Relaxed structures from a DFT study of interstitial H in amorphous In-Ga-Zn oxide (In:Ga:Zn = 2:1:3)

They can include metastable forms and reference structures, such as a clean host or a free molecule. Learned potentials proposed many of the starting structures, and made any amorphous part.

A periodic cell (Ga12In24O90Zn36), relaxed in r2SCAN:
162
Lattice="12.7144 0 0 0 12.7144 0 0 0 12.7144" pbc="T T T"
O 4.721 2.896 0.075
Zn 10.142 11.065 0.089
O 12.113 11.304 0.289
O 9.092 0.083 0.524
O 11.839 1.554 0.606
Zn 7.651 9.209 0.606
Zn 12.553 9.368 0.639
Zn 9.924 1.914 0.89
Zn 5.128 11.206 0.934
O 5.688 0.353 1.052
Zn 10.049 7.58 1.084
O 1.696 9.282 1.087
Ga 0.109 0.056 1.206
Zn 0.255 3.113 1.189
O 9.55 9.537 1.239
O 1.896 0.556 1.286
O 11.7 4.671 1.311
In 7.173 6 1.33
Zn 4.163 7.018 1.308
O 6.329 7.871 1.268
O 2.295 6.011 1.52
Ga 0.352 6.139 1.5
O 11.956 7.726 1.585
O 6.981 10.698 1.68
In 7.52 0.04 2.004
In 5.232 3.099 2.071
O 5.37 5.257 2.134
O 9.04 6.165 2.122
O 4.18 10.477 2.519
O 6.977 2.128 2.688
O 9.811 2.374 2.811
O 1.007 2.91 2.949
O 12.199 12.47 2.914
Zn 2.411 1.491 2.982
In 10.497 4.659 3.03
In 5.976 9.211 3.011
In 2.486 9.255 2.964
O 4.297 7.818 3.13
O 3.625 3.224 3.299
O 0.274 5.722 3.366
In 9.143 10.175 3.385
Zn 10.631 0.735 3.468
In 2.129 4.777 3.468
O 7.896 8.567 3.544
O 8.939 12.29 3.502
Zn 11.949 7.975 3.601
Ga 4.982 6.169 3.758
Ga 8.245 2.702 3.866
O 1.09 8.288 4.08
O 10.654 6.519 4.248
O 3.719 0.819 4.278
O 8.668 4.453 4.31
O 10.844 9.431 4.344
In 8.544 6.774 4.38
O 6.115 10.778 4.423
In 4.11 11.552 4.441
O 2.097 10.809 4.481
O 6.534 6.227 4.641
Zn 0.105 2.744 4.654
O 3.609 5.596 4.786
In 0.273 11.912 4.754
O 11.23 3.749 4.863
Zn 4.18 2.509 5.119
O 1.026 1.139 5.225
O 11.072 0.257 5.356
O 8.528 1.936 5.536
In 12.171 5.666 5.496
O 1.143 4.318 5.583
O 5.88 3.104 5.654
O 8.624 10.517 5.742
In 9.045 12.56 5.891
In 1.442 9.026 5.993
Zn 6.329 4.896 6.116
Zn 3.845 6.876 6.24
Ga 6.691 10.738 6.174
In 9.542 3.877 6.284
In 10.138 9.13 6.303
O 12.654 10.562 6.29
O 8.812 7.532 6.353
O 3.488 8.729 6.409
O 0.154 7.322 6.52
O 4.6 11.219 6.466
Zn 6.724 1.752 6.669
O 7.11 12.475 6.848
Ga 1.754 1.495 6.852
Zn 11.491 1.041 7.049
O 3.058 2.835 6.96
Ga 2.083 4.417 7.141
O 5.477 6.317 7.221
O 7.94 4.867 7.269
O 10.992 5.137 7.29
O 6.374 9.335 7.383
O 2.798 6.015 7.682
O 2.256 0.008 7.805
O 10.414 2.624 7.782
In 7.232 7.394 7.76
Ga 4.539 9.506 7.782
Ga 4.035 12.34 7.79
O 0.264 1.83 7.941
O 9.909 12.695 7.904
O 5.065 1.106 8.12
Ga 12.546 10.354 8.106
O 1.182 9.124 8.243
O 10.815 9.631 8.222
O 7.649 2.015 8.541
Zn 11.883 3.675 8.531
In 0.698 6.854 8.453
O 0.882 4.623 8.602
Zn 9.972 5.947 8.685
Zn 6.66 0.221 8.826
Ga 9.379 1.549 8.82
Zn 7.256 3.978 8.87
Zn 4.126 2.571 8.97
O 4.437 11.008 8.98
In 4.403 6.102 9.133
O 8.887 7.538 9.186
O 4.169 8.355 9.27
O 12.422 11.679 9.34
Zn 1.139 0.668 9.362
O 5.383 4.009 9.459
Zn 10.45 11.758 9.542
O 11.584 6.857 9.628
O 6.246 6.9 9.788
Zn 2.4 9.014 9.772
O 2.476 2.273 9.935
O 8.739 4.757 10.027
In 10.441 8.649 10.116
O 1.702 7.246 10.268
O 10.094 0.979 10.448
O 7.254 12.094 10.369
O 11.98 3.567 10.597
In 1.459 4.019 10.597
Zn 7.678 10.352 10.675
O 3.37 5.101 10.812
Zn 3.99 11.397 10.779
In 7.963 6.604 10.905
O 9.671 10.55 10.87
Zn 5.33 8.39 11.041
O 2.2 10.481 11.015
O 0.685 0.522 11.235
Zn 0.025 7.442 11.216
Zn 0.375 11.152 11.187
Zn 11.783 1.709 11.31
O 4.161 0.499 11.369
Zn 8.423 0.511 11.444
O 12.086 9.199 11.388
Zn 5.063 4.311 11.454
O 7.345 8.712 11.467
O 7.135 1.952 11.56
Zn 8.036 3.64 11.569
In 10.978 4.922 11.962
Zn 2.428 6.332 12.025
O 9.84 6.784 11.992
In 2.439 1.435 12.088
O 4.826 10.188 12.06
Ga 5.566 1.32 12.2
O 6.813 5.154 12.174
O 0.354 5.896 12.261
O 3.886 7.62 12.254
O 1.58 3.252 12.528
Zn 3.037 9.436 12.504
O 9.597 3.49 12.607
